Relaxed structures from a DFT study of SiF3 adsorbed on Rh(211)

They can include metastable forms and reference structures, such as a clean host or a free molecule. Learned potentials proposed many of the starting structures, and made any amorphous part.

A slab (F3Rh72Si), relaxed in rev-vdW-DF2 with the first 36 atoms held:
76
Lattice="10.4379 0 0 -2.0876 10.227 0 0 0 25" pbc="T T F"
Rh 9.394 0.852 6
Rh 7.307 2.557 6
Rh 5.219 4.261 6
Rh 3.131 5.966 6
Rh 1.044 7.67 6
Rh -1.044 9.375 6
Rh 3.479 0 6.778
Rh 1.392 1.704 6.778
Rh -0.696 3.409 6.778
Rh 7.654 5.114 6.778
Rh 5.567 6.818 6.778
Rh 3.479 8.523 6.778
Rh 5.915 0.852 7.556
Rh 3.827 2.557 7.556
Rh 1.74 4.261 7.556
Rh -0.348 5.966 7.556
Rh 8.002 7.67 7.556
Rh 5.915 9.375 7.556
Rh 0 0 8.334
Rh 8.35 1.704 8.334
Rh 6.263 3.409 8.334
Rh 4.175 5.114 8.334
Rh 2.088 6.818 8.334
Rh 0 8.523 8.334
Rh 2.436 0.852 9.112
Rh 0.348 2.557 9.112
Rh 8.698 4.261 9.112
Rh 6.611 5.966 9.112
Rh 4.523 7.67 9.112
Rh 2.436 9.375 9.112
Rh 6.959 0 9.89
Rh 4.871 1.704 9.89
Rh 2.783 3.409 9.89
Rh 0.696 5.114 9.89
Rh -1.392 6.818 9.89
Rh 6.959 8.523 9.89
Rh 9.382 0.836 10.652
Rh 7.293 2.546 10.652
Rh 5.199 4.25 10.668
Rh 3.125 5.945 10.668
Rh 1.036 7.655 10.652
Rh -1.057 9.36 10.652
Rh 1.37 1.678 11.391
Rh 9.722 3.383 11.389
Rh 7.631 5.091 11.388
Rh 5.542 6.787 11.41
Rh 3.462 8.495 11.388
Rh 1.37 10.202 11.389
Rh 5.907 0.855 12.17
Rh 3.816 2.559 12.188
Rh 1.744 4.251 12.188
Rh -0.344 5.959 12.17
Rh 8 7.668 12.174
Rh 5.913 9.371 12.174
Rh 8.343 1.705 13.033
Rh 6.266 3.408 13.027
Rh 2.085 6.821 13.027
Rh 0.002 8.516 13.034
Rh 8.349 10.226 13.03
Rh 4.177 5.116 13.25
Rh 2.422 0.82 13.682
Rh 0.319 2.537 13.682
Rh 8.694 4.249 13.685
Rh 6.649 5.969 13.71
Rh 4.519 7.709 13.71
Rh 2.424 9.369 13.685
Rh 4.836 1.647 14.408
Rh 2.694 3.299 14.437
Rh 0.646 5.067 14.408
Rh 9.032 6.783 14.409
Rh 6.949 8.51 14.413
Rh 4.839 10.206 14.409
Si 4.378 5.368 15.552
F 5.848 5.161 16.204
F 3.884 6.771 16.2
F 3.52 4.326 16.504

A slab (F3Rh72Si), relaxed in rev-vdW-DF2 with the first 36 atoms held:
76
Lattice="10.4379 0 0 -2.0876 10.227 0 0 0 25" pbc="T T F"
Rh 9.394 0.852 6
Rh 7.307 2.557 6
Rh 5.219 4.261 6
Rh 3.131 5.966 6
Rh 1.044 7.67 6
Rh -1.044 9.375 6
Rh 3.479 0 6.778
Rh 1.392 1.704 6.778
Rh -0.696 3.409 6.778
Rh 7.654 5.114 6.778
Rh 5.567 6.818 6.778
Rh 3.479 8.523 6.778
Rh 5.915 0.852 7.556
Rh 3.827 2.557 7.556
Rh 1.74 4.261 7.556
Rh -0.348 5.966 7.556
Rh 8.002 7.67 7.556
Rh 5.915 9.375 7.556
Rh 0 0 8.334
Rh 8.35 1.704 8.334
Rh 6.263 3.409 8.334
Rh 4.175 5.114 8.334
Rh 2.088 6.818 8.334
Rh 0 8.523 8.334
Rh 2.436 0.852 9.112
Rh 0.348 2.557 9.112
Rh 8.698 4.261 9.112
Rh 6.611 5.966 9.112
Rh 4.523 7.67 9.112
Rh 2.436 9.375 9.112
Rh 6.959 0 9.89
Rh 4.871 1.704 9.89
Rh 2.783 3.409 9.89
Rh 0.696 5.114 9.89
Rh -1.392 6.818 9.89
Rh 6.959 8.523 9.89
Rh 5.215 4.257 10.65
Rh 9.385 0.837 10.66
Rh 7.295 2.543 10.657
Rh 3.121 5.952 10.657
Rh 1.031 7.658 10.658
Rh -1.053 9.365 10.655
Rh 1.374 1.678 11.4
Rh 9.727 3.38 11.4
Rh 7.635 5.09 11.394
Rh 5.548 6.795 11.394
Rh 3.454 8.501 11.397
Rh 1.37 10.205 11.399
Rh 5.906 0.854 12.178
Rh 3.824 2.551 12.177
Rh 1.741 4.253 12.175
Rh -0.353 5.962 12.178
Rh 8 7.667 12.179
Rh 5.911 9.37 12.177
Rh 8.345 1.706 13.04
Rh 6.255 3.403 13.045
Rh 4.173 5.105 13.043
Rh 2.088 6.814 13.04
Rh 0 8.512 13.02
Rh 8.34 10.221 13.038
Rh 0.334 2.546 13.697
Rh 8.687 4.257 13.692
Rh 6.601 5.952 13.693
Rh 4.514 7.656 13.69
Rh 2.429 9.361 13.694
Rh 2.416 0.826 13.774
Rh 4.847 1.662 14.423
Rh 2.748 3.383 14.416
Rh 0.662 5.073 14.411
Rh 9.015 6.776 14.425
Rh 6.915 8.479 14.415
Rh 4.84 10.182 14.412
Si 1.969 0.31 15.96
F -0.379 8.979 16.315
F 0.676 1.047 16.58
F 3.17 0.719 16.96

A slab (F3Rh72Si), relaxed in rev-vdW-DF2 with the first 36 atoms held:
76
Lattice="10.4379 0 0 -2.0876 10.227 0 0 0 25" pbc="T T F"
Rh 9.394 0.852 6
Rh 7.307 2.557 6
Rh 5.219 4.261 6
Rh 3.131 5.966 6
Rh 1.044 7.67 6
Rh -1.044 9.375 6
Rh 3.479 0 6.778
Rh 1.392 1.704 6.778
Rh -0.696 3.409 6.778
Rh 7.654 5.114 6.778
Rh 5.567 6.818 6.778
Rh 3.479 8.523 6.778
Rh 5.915 0.852 7.556
Rh 3.827 2.557 7.556
Rh 1.74 4.261 7.556
Rh -0.348 5.966 7.556
Rh 8.002 7.67 7.556
Rh 5.915 9.375 7.556
Rh 0 0 8.334
Rh 8.35 1.704 8.334
Rh 6.263 3.409 8.334
Rh 4.175 5.114 8.334
Rh 2.088 6.818 8.334
Rh 0 8.523 8.334
Rh 2.436 0.852 9.112
Rh 0.348 2.557 9.112
Rh 8.698 4.261 9.112
Rh 6.611 5.966 9.112
Rh 4.523 7.67 9.112
Rh 2.436 9.375 9.112
Rh 6.959 0 9.89
Rh 4.871 1.704 9.89
Rh 2.783 3.409 9.89
Rh 0.696 5.114 9.89
Rh -1.392 6.818 9.89
Rh 6.959 8.523 9.89
Rh 9.383 0.836 10.653
Rh 7.294 2.544 10.65
Rh 5.202 4.25 10.663
Rh 3.124 5.947 10.666
Rh 1.035 7.654 10.652
Rh -1.056 9.361 10.652
Rh 1.371 1.678 11.397
Rh 9.722 3.385 11.387
Rh 7.626 5.095 11.4
Rh 5.543 6.788 11.406
Rh 3.461 8.498 11.387
Rh 1.369 10.202 11.39
Rh 5.902 0.856 12.18
Rh 3.826 2.556 12.181
Rh 1.743 4.256 12.183
Rh -0.346 5.961 12.171
Rh 8.002 7.668 12.174
Rh 5.91 9.371 12.173
Rh 8.338 1.701 13.035
Rh 6.273 3.404 13.023
Rh 2.092 6.821 13.033
Rh 0.004 8.511 13.032
Rh -2.086 10.224 13.028
Rh 4.189 5.108 13.216
Rh 2.427 0.813 13.689
Rh 0.301 2.537 13.684
Rh 8.704 4.249 13.688
Rh 6.646 5.973 13.709
Rh 4.51 7.691 13.695
Rh 2.426 9.372 13.689
Rh 4.854 1.654 14.423
Rh 2.673 3.312 14.393
Rh 0.658 5.073 14.415
Rh 9.037 6.787 14.411
Rh 6.939 8.511 14.41
Rh 4.843 10.187 14.412
Si 4.402 4.921 15.562
F 5.8 5.653 16.039
F 4.664 3.51 16.376
F 3.334 5.703 16.484

A slab (F3Rh72Si), relaxed in rev-vdW-DF2 with the first 36 atoms held:
76
Lattice="10.4379 0 0 -2.0876 10.227 0 0 0 25" pbc="T T F"
Rh 9.394 0.852 6
Rh 7.307 2.557 6
Rh 5.219 4.261 6
Rh 3.131 5.966 6
Rh 1.044 7.67 6
Rh -1.044 9.375 6
Rh 3.479 0 6.778
Rh 1.392 1.704 6.778
Rh -0.696 3.409 6.778
Rh 7.654 5.114 6.778
Rh 5.567 6.818 6.778
Rh 3.479 8.523 6.778
Rh 5.915 0.852 7.556
Rh 3.827 2.557 7.556
Rh 1.74 4.261 7.556
Rh -0.348 5.966 7.556
Rh 8.002 7.67 7.556
Rh 5.915 9.375 7.556
Rh 0 0 8.334
Rh 8.35 1.704 8.334
Rh 6.263 3.409 8.334
Rh 4.175 5.114 8.334
Rh 2.088 6.818 8.334
Rh 0 8.523 8.334
Rh 2.436 0.852 9.112
Rh 0.348 2.557 9.112
Rh 8.698 4.261 9.112
Rh 6.611 5.966 9.112
Rh 4.523 7.67 9.112
Rh 2.436 9.375 9.112
Rh 6.959 0 9.89
Rh 4.871 1.704 9.89
Rh 2.783 3.409 9.89
Rh 0.696 5.114 9.89
Rh -1.392 6.818 9.89
Rh 6.959 8.523 9.89
Rh 9.39 0.848 10.65
Rh 7.296 2.543 10.657
Rh 5.206 4.249 10.659
Rh 3.122 5.956 10.656
Rh 1.035 7.655 10.66
Rh -1.055 9.361 10.657
Rh 1.372 1.681 11.394
Rh 9.723 3.386 11.394
Rh 7.629 5.092 11.397
Rh 5.545 6.796 11.399
Rh 3.461 8.496 11.4
Rh 1.377 10.198 11.4
Rh 5.916 0.844 12.175
Rh 3.822 2.553 12.178
Rh 1.738 4.258 12.179
Rh -0.352 5.961 12.177
Rh 7.994 7.672 12.178
Rh 5.911 9.369 12.177
Rh 8.348 1.696 13.043
Rh 6.263 3.405 13.041
Rh 4.175 5.103 13.021
Rh 2.077 6.812 13.039
Rh -0.005 8.524 13.04
Rh 8.343 10.221 13.045
Rh 2.424 0.848 13.692
Rh 0.338 2.543 13.693
Rh 8.689 4.247 13.69
Rh 6.605 5.951 13.694
Rh 2.422 9.364 13.697
Rh 4.503 7.645 13.775
Rh 4.837 1.663 14.411
Rh 2.751 3.367 14.425
Rh 0.653 5.07 14.415
Rh 9.015 6.773 14.412
Rh 6.935 8.48 14.424
Rh 4.835 10.202 14.415
Si 4.074 7.142 15.966
F 3.804 5.588 16.33
F 2.795 7.894 16.596
F 5.29 7.544 16.953

A slab (F3Rh72Si), relaxed in rev-vdW-DF2 with the first 36 atoms held:
76
Lattice="10.4379 0 0 -2.0876 10.227 0 0 0 25" pbc="T T F"
Rh 9.394 0.852 6
Rh 7.307 2.557 6
Rh 5.219 4.261 6
Rh 3.131 5.966 6
Rh 1.044 7.67 6
Rh -1.044 9.375 6
Rh 3.479 0 6.778
Rh 1.392 1.704 6.778
Rh -0.696 3.409 6.778
Rh 7.654 5.114 6.778
Rh 5.567 6.818 6.778
Rh 3.479 8.523 6.778
Rh 5.915 0.852 7.556
Rh 3.827 2.557 7.556
Rh 1.74 4.261 7.556
Rh -0.348 5.966 7.556
Rh 8.002 7.67 7.556
Rh 5.915 9.375 7.556
Rh 0 0 8.334
Rh 8.35 1.704 8.334
Rh 6.263 3.409 8.334
Rh 4.175 5.114 8.334
Rh 2.088 6.818 8.334
Rh 0 8.523 8.334
Rh 2.436 0.852 9.112
Rh 0.348 2.557 9.112
Rh 8.698 4.261 9.112
Rh 6.611 5.966 9.112
Rh 4.523 7.67 9.112
Rh 2.436 9.375 9.112
Rh 6.959 0 9.89
Rh 4.871 1.704 9.89
Rh 2.783 3.409 9.89
Rh 0.696 5.114 9.89
Rh -1.392 6.818 9.89
Rh 6.959 8.523 9.89
Rh 7.303 2.552 10.65
Rh 9.382 0.84 10.657
Rh 5.208 4.248 10.657
Rh 3.118 5.954 10.66
Rh 1.036 7.659 10.656
Rh -1.053 9.36 10.659
Rh 1.376 1.676 11.397
Rh 9.723 3.386 11.394
Rh 7.635 5.09 11.394
Rh 5.541 6.798 11.4
Rh 3.457 8.5 11.4
Rh 1.374 10.201 11.399
Rh 5.91 0.848 12.177
Rh 3.831 2.549 12.178
Rh 1.736 4.257 12.177
Rh -0.351 5.963 12.179
Rh 8 7.665 12.178
Rh 5.906 9.374 12.175
Rh 10.434 0 13.041
Rh 8.343 1.701 13.043
Rh 6.259 3.4 13.045
Rh 4.177 5.109 13.04
Rh 2.084 6.807 13.039
Rh -0.01 8.52 13.021
Rh 2.422 0.844 13.694
Rh 0.336 2.545 13.69
Rh 8.687 4.249 13.693
Rh 6.609 5.954 13.692
Rh 4.515 7.655 13.697
Rh 2.415 9.351 13.774
Rh 4.835 1.673 14.424
Rh 2.745 3.37 14.412
Rh 0.662 5.063 14.415
Rh 9.011 6.778 14.425
Rh 6.925 8.481 14.411
Rh 4.853 10.187 14.415
Si 1.996 8.839 15.966
F 0.52 8.283 16.327
F 2.974 7.726 16.599
F 2.16 10.11 16.951
